Relaxed structures: F-43m CdS(110) on Im-3 IrAs3(110)

2 cells of CdS(110) on 1 of IrAs3(110), with [1-12] along [1-1-1]; the film is strained by +2.4% and +2.4% in the plane and −2.6% along its normal. The learned potential PET-MAD placed the film on the substrate, for up to three pairs of terminations. DFT then relaxed up to 6 Å on each side of the interface, with the rest of the substrate held and the rest of the film rigid, and the same atoms of each slab alone.

The interface (48 As, 22 Cd, 16 Ir and 22 S atoms), relaxed in r2SCAN+rVV10:
108
Lattice="7.3547 0 0 -2.4516 6.9341 0 0 0 60.48" pbc="T T F"
Ir 3.688 0.1 7.643
As 2.456 2.018 8.155
As 4.208 3.751 8.222
As 0.09 5.174 8.475
As 4.979 0.222 9.539
As 6.2 2.348 9.472
As -1.398 6.207 10.217
Ir 1.21 1.759 10.285
Ir 3.728 5.164 10.31
As 1.498 4.181 10.36
As 3.383 1.268 11.269
As 4.817 3.272 11.32
As 0.047 5.165 12.091
As 0.03 1.555 12.441
As 3.457 6.378 12.451
Ir 3.677 0 13.33
Ir -1.226 3.467 13.33
As 1.458 0.552 14.202
As 4.869 5.375 14.202
As 4.869 1.758 14.547
As 0.035 3.666 15.418
As 1.458 5.679 15.418
Ir 1.226 1.734 16.333
As 3.445 2.765 16.29
Ir 3.677 5.2 16.333
As 6.362 0.702 16.375
As -1.458 4.722 17.247
As -0.035 6.735 17.247
As 4.938 1.709 18.119
As 0.993 2.915 18.463
As 2.486 5.026 18.463
Ir 3.677 0 19.335
Ir -1.226 3.467 19.335
As 2.417 1.908 20.207
As 3.91 4.019 20.207
As -0.035 5.225 20.552
As 4.938 0.199 21.423
As 6.362 2.212 21.423
Ir 1.226 1.734 22.338
Ir 3.677 5.2 22.338
As -1.458 6.232 22.295
As 1.458 4.169 22.38
As 3.445 1.255 23.252
As 4.869 3.268 23.252
As 0.035 5.176 24.124
As 0.035 1.559 24.468
As 3.445 6.382 24.468
Ir 3.677 0 25.34
Ir -1.226 3.467 25.34
As 4.87 5.384 26.229
As 1.459 0.553 26.252
As 4.848 1.772 26.577
As 0.043 3.602 27.415
As 1.475 5.63 27.351
As 6.317 0.76 28.449
Ir 1.223 1.739 28.414
As 3.435 2.79 28.353
Ir 3.632 5.233 28.365
As -1.466 4.703 29.203
As 0.133 6.581 29.238
As 4.833 1.724 30.181
As 2.127 5.224 30.384
As 0.854 3.004 30.54
Ir 5.941 3.55 31.23
S -1.044 6.004 32.417
Cd 1.992 1.663 32.529
Cd 3.736 5.696 32.566
S 4.195 3.153 32.83
S 0.578 2.71 34.523
Cd 0.275 5.274 34.486
Cd 5.515 1.997 34.7
S 2.61 6.42 34.677
Cd 4.041 5.37 36.539
Cd 1.694 1.829 36.628
S 4.062 2.818 36.624
S -0.89 6.199 36.572
Cd 5.315 1.857 38.605
S 0.361 2.759 38.603
Cd 0.412 5.324 38.605
S 2.812 6.226 38.603
Cd 1.638 1.857 40.623
S 4.038 2.759 40.621
Cd 4.09 5.324 40.623
S -0.865 6.226 40.621
Cd 5.315 1.857 42.642
S 0.361 2.759 42.64
Cd 0.412 5.324 42.642
S 2.812 6.226 42.64
Cd 1.638 1.857 44.661
S 4.038 2.759 44.658
Cd 4.09 5.324 44.661
S -0.865 6.226 44.658
Cd 5.315 1.857 46.679
S 0.361 2.759 46.677
Cd 0.412 5.324 46.679
S 2.812 6.226 46.677
Cd 1.673 1.835 48.637
Cd 4.124 5.301 48.637
S 4.07 2.739 48.72
S -0.833 6.206 48.72
S 0.388 2.741 50.672
S 2.84 6.208 50.672
Cd 5.352 1.833 50.808
Cd 0.449 5.3 50.808
Cd 2.003 1.597 52.212
Cd 4.455 5.064 52.212
S 4.132 2.692 52.828
S -0.771 6.159 52.828

The strained slab of F-43m CdS(110) alone (22 Cd and 22 S atoms), relaxed in r2SCAN+rVV10:
44
Lattice="7.3547 0 0 -2.4516 6.9341 0 0 0 33.6" pbc="T T F"
S 4.137 2.65 6.614
S -0.766 6.116 6.616
Cd 2.011 1.553 7.23
Cd 4.461 5.021 7.228
Cd 5.361 1.787 8.634
Cd 0.458 5.254 8.633
S 0.396 2.696 8.77
S 2.848 6.163 8.771
S 4.08 2.693 10.72
S -0.822 6.16 10.72
Cd 1.683 1.79 10.802
Cd 4.135 5.256 10.803
Cd 5.324 1.813 12.763
S 0.369 2.715 12.761
Cd 0.421 5.28 12.763
S 2.821 6.182 12.761
Cd 1.647 1.813 14.781
S 4.047 2.715 14.779
Cd 4.098 5.28 14.781
S -0.856 6.182 14.779
Cd 5.324 1.813 16.8
S 0.369 2.715 16.798
Cd 0.421 5.28 16.8
S 2.821 6.182 16.798
Cd 1.647 1.813 18.819
S 4.047 2.715 18.817
Cd 4.098 5.28 18.819
S -0.856 6.182 18.817
Cd 5.324 1.813 20.837
S 0.369 2.715 20.835
Cd 0.421 5.28 20.837
S 2.821 6.182 20.835
Cd 1.681 1.791 22.795
Cd 4.133 5.258 22.795
S 4.079 2.695 22.878
S -0.824 6.162 22.878
S 0.397 2.697 24.83
S 2.849 6.164 24.83
Cd 5.361 1.789 24.966
Cd 0.458 5.256 24.966
Cd 2.012 1.553 26.37
Cd 4.464 5.02 26.37
S 4.141 2.648 26.986
S -0.763 6.115 26.986

The interface (48 As, 22 Cd, 16 Ir and 22 S atoms), relaxed in r2SCAN+rVV10:
108
Lattice="7.3547 0 0 -2.4516 6.9341 0 0 0 60.48" pbc="T T F"
Ir 3.681 5.108 7.643
As 1.724 3.835 7.709
As 3.158 1.511 8.425
As 4.76 3.237 8.468
As 0.355 4.961 9.306
As 0.091 1.532 9.406
As 3.431 6.472 9.537
Ir 3.649 0.026 10.401
Ir -1.178 3.45 10.417
As 1.409 0.552 11.238
As 4.884 5.376 11.259
As 4.877 1.761 11.614
As 0.047 3.671 12.5
As 1.456 5.69 12.489
As 3.445 2.765 13.344
As 6.362 0.702 13.429
Ir 1.226 1.734 13.386
Ir 3.677 5.2 13.386
As -1.458 4.722 14.301
As -0.035 6.735 14.301
As 4.938 1.709 15.173
As 0.993 2.915 15.517
As 2.486 5.026 15.517
Ir 3.677 0 16.389
Ir -1.226 3.467 16.389
As 2.417 1.908 17.261
As 3.91 4.019 17.261
As -0.035 5.225 17.605
As 4.938 0.199 18.477
As 6.362 2.212 18.477
As -1.458 6.232 19.349
Ir 1.226 1.734 19.392
As 1.458 4.169 19.434
Ir 3.677 5.2 19.392
As 3.445 1.255 20.306
As 4.869 3.268 20.306
As 0.035 5.176 21.178
As 0.035 1.559 21.522
As 3.445 6.382 21.522
Ir 3.677 0 22.394
Ir -1.226 3.467 22.394
As 1.458 0.552 23.266
As 4.869 5.375 23.266
As 4.869 1.758 23.61
As 0.035 3.666 24.482
As 1.458 5.679 24.482
As 6.362 0.702 25.439
Ir 1.226 1.734 25.396
As 3.445 2.765 25.354
Ir 3.677 5.2 25.396
As -1.46 4.728 26.291
As -0.033 6.731 26.312
As 4.947 1.713 27.176
As 0.987 2.92 27.524
As 2.526 4.972 27.563
Ir 6.118 3.483 28.36
Ir 1.25 6.913 28.391
As 2.453 1.914 29.24
As 3.904 3.97 29.366
As -0.189 5.344 29.635
As 5.098 0.194 30.406
As 6.399 2.333 30.49
As -2.24 6.543 30.584
Ir 1.226 1.649 31.235
Cd 0.683 6.296 32.207
Cd 5.141 3.22 32.591
S 5.299 5.764 32.745
S 2.834 2.146 32.786
S 6.352 2.262 34.648
S 1.469 5.632 34.553
Cd 3.775 6.668 34.625
Cd 1.401 3.081 34.661
Cd 5.058 3.154 36.644
S 5.123 5.707 36.582
Cd 0.185 6.562 36.562
S 2.699 2.186 36.652
S 6.354 2.217 38.619
Cd 1.4 3.121 38.621
S 1.451 5.684 38.619
Cd 3.852 6.588 38.621
S 2.676 2.217 40.638
Cd 5.077 3.121 40.64
S 5.128 5.684 40.638
Cd 0.174 6.588 40.64
S 6.354 2.217 42.656
Cd 1.4 3.121 42.658
S 1.451 5.684 42.656
Cd 3.852 6.588 42.658
S 2.676 2.217 44.675
Cd 5.077 3.121 44.677
S 5.128 5.684 44.675
Cd 0.174 6.588 44.677
S 6.354 2.217 46.693
Cd 1.4 3.121 46.695
S 1.451 5.684 46.693
Cd 3.852 6.588 46.695
S 2.647 2.241 48.737
Cd 5.045 3.146 48.653
S 5.098 5.708 48.737
Cd 0.142 6.613 48.653
S 6.327 2.237 50.688
S 1.424 5.704 50.688
Cd 1.365 3.147 50.825
Cd 3.817 6.614 50.825
Cd 4.711 3.378 52.228
Cd -0.193 6.845 52.228
S 2.582 2.283 52.844
S 5.034 5.75 52.844
